Relaxed point defects in Co3Pd (P63/mmc)

Each is one defect in a periodic cell, named by the atoms that it adds and removes. Nearby atoms may have rearranged, and its site needn't be the most stable one. Unless it was free, the lattice is the bulk crystal's, which may come from another functional.

La in place of one Co atom (Co47LaPd16, net moment 92.4 μB), relaxed in r2SCAN:
64
Lattice="-2.5862 4.4794 8.2115 2.5862 -4.4794 8.2115 10.3448 0 0" pbc="T T T"
Pd 7.76 1.517 3.049
Co 1.183 -0.697 3.069
Co 3.982 -0.703 3.07
Co 6.386 -0.682 3.054
Co 9.134 -0.676 3.054
Co -0.004 1.439 3.095
Co 5.174 1.435 3.096
Pd 2.582 1.417 3.175
Pd 7.779 -1.528 5.031
Pd 2.565 -1.498 5.063
Co 5.18 -1.394 5.145
Co 1.162 0.692 5.144
Co 4.002 0.693 5.124
Co 6.421 0.704 5.085
Co 9.107 0.702 5.105
Co 10.336 -1.396 5.157
Co 6.515 -0.682 7.033
Pd 5.168 -3.062 7.089
Co 3.841 -0.686 7.054
Co 9.106 -0.693 7.142
Pd 2.576 1.516 7.121
Pd 7.769 1.526 7.127
Co 2.583 -3.041 7.169
Co 7.76 -3.044 7.168
Pd 10.346 -2.962 7.216
Co 1.227 -0.694 7.158
Co 5.178 1.311 7.249
Co -0.006 1.389 7.204
Co -1.403 3.783 7.195
Co 1.396 3.777 7.195
Co 3.8 3.798 7.21
Co 6.548 3.803 7.21
Co 3.702 -3.898 9.238
Co 6.646 -3.907 9.238
Co 9.002 -3.795 9.238
Co 11.69 -3.792 9.238
Pd 2.489 -1.495 9.238
La 5.18 -1.455 9.238
Pd 7.859 -1.496 9.238
Co 10.343 -1.33 9.238
Co 1.242 0.734 9.238
Co 9.099 0.73 9.238
Co 3.803 0.846 9.238
Co 6.551 0.846 9.238
Pd -0.003 2.985 9.238
Co 2.595 3.002 9.238
Pd 5.174 2.988 9.238
Co 7.75 3.014 9.238
Co 5.178 1.311 11.227
Co 1.227 -0.694 11.318
Co 9.106 -0.693 11.334
Co -0.006 1.389 11.272
Pd 7.769 1.526 11.349
Co 3.841 -0.686 11.422
Co 6.515 -0.682 11.443
Pd 2.576 1.516 11.355
Co 5.18 -1.394 13.331
Co 10.336 -1.396 13.319
Co 1.162 0.692 13.332
Pd 2.565 -1.498 13.413
Pd 7.779 -1.528 13.445
Co 4.002 0.693 13.352
Co 6.421 0.704 13.391
Co 9.107 0.702 13.371

La in place of one Pd atom (Co48LaPd15, net moment 93.8 μB), relaxed in r2SCAN:
64
Lattice="-2.5862 4.4794 8.2115 2.5862 -4.4794 8.2115 10.3448 0 0" pbc="T T T"
Pd 2.557 1.516 3.043
Pd 7.787 1.509 3.048
Co 1.226 -0.725 3.089
Co 3.954 -0.703 3.08
Co 6.395 -0.703 3.075
Co 9.112 -0.726 3.083
Co 5.175 1.41 3.075
Co -0.004 1.308 3.187
Pd 2.585 -1.494 5.142
Pd 7.755 -1.495 5.132
Co 5.186 -1.43 5.094
Co 10.326 -1.416 5.132
Co 1.248 0.721 5.132
Co 3.941 0.727 5.094
Co 6.388 0.702 5.097
Co 9.109 0.692 5.133
Co 2.582 -3.171 7.077
Co 1.131 -0.658 7.077
Co 4.047 -0.65 7.055
Pd 7.755 1.491 7.148
Co 7.761 -3.069 7.189
Pd 5.143 -2.963 7.221
Pd 10.373 -2.97 7.216
Co 6.416 -0.7 7.174
Co 9.1 -0.705 7.181
Co -0.015 1.424 7.176
Co 5.188 1.427 7.174
Pd 2.591 1.456 7.221
Co -1.361 3.754 7.176
Co 1.368 3.776 7.184
Co 3.809 3.777 7.189
Co 6.525 3.753 7.181
Co 3.83 -3.895 9.238
Co 11.694 -3.892 9.238
Co 6.54 -3.779 9.238
Co 8.973 -3.778 9.238
La 2.597 -1.487 9.238
Pd 7.758 -1.496 9.238
Co 5.287 -1.361 9.238
Co 10.234 -1.365 9.238
Co 6.444 0.734 9.238
Co 9.077 0.733 9.238
Co 1.129 0.785 9.238
Co 4.051 0.78 9.238
Pd 0.001 2.987 9.238
Pd 5.17 2.988 9.238
Co 7.76 3.015 9.238
Co 2.584 3.074 9.238
Co 6.416 -0.7 11.302
Co 9.1 -0.705 11.295
Co -0.015 1.424 11.3
Co 5.188 1.427 11.302
Pd 2.591 1.456 11.255
Pd 7.755 1.491 11.328
Co 1.131 -0.658 11.399
Co 4.047 -0.65 11.421
Pd 2.585 -1.494 13.334
Pd 7.755 -1.495 13.344
Co 10.326 -1.416 13.344
Co 1.248 0.721 13.344
Co 9.109 0.692 13.343
Co 5.186 -1.43 13.382
Co 3.941 0.727 13.382
Co 6.388 0.702 13.378
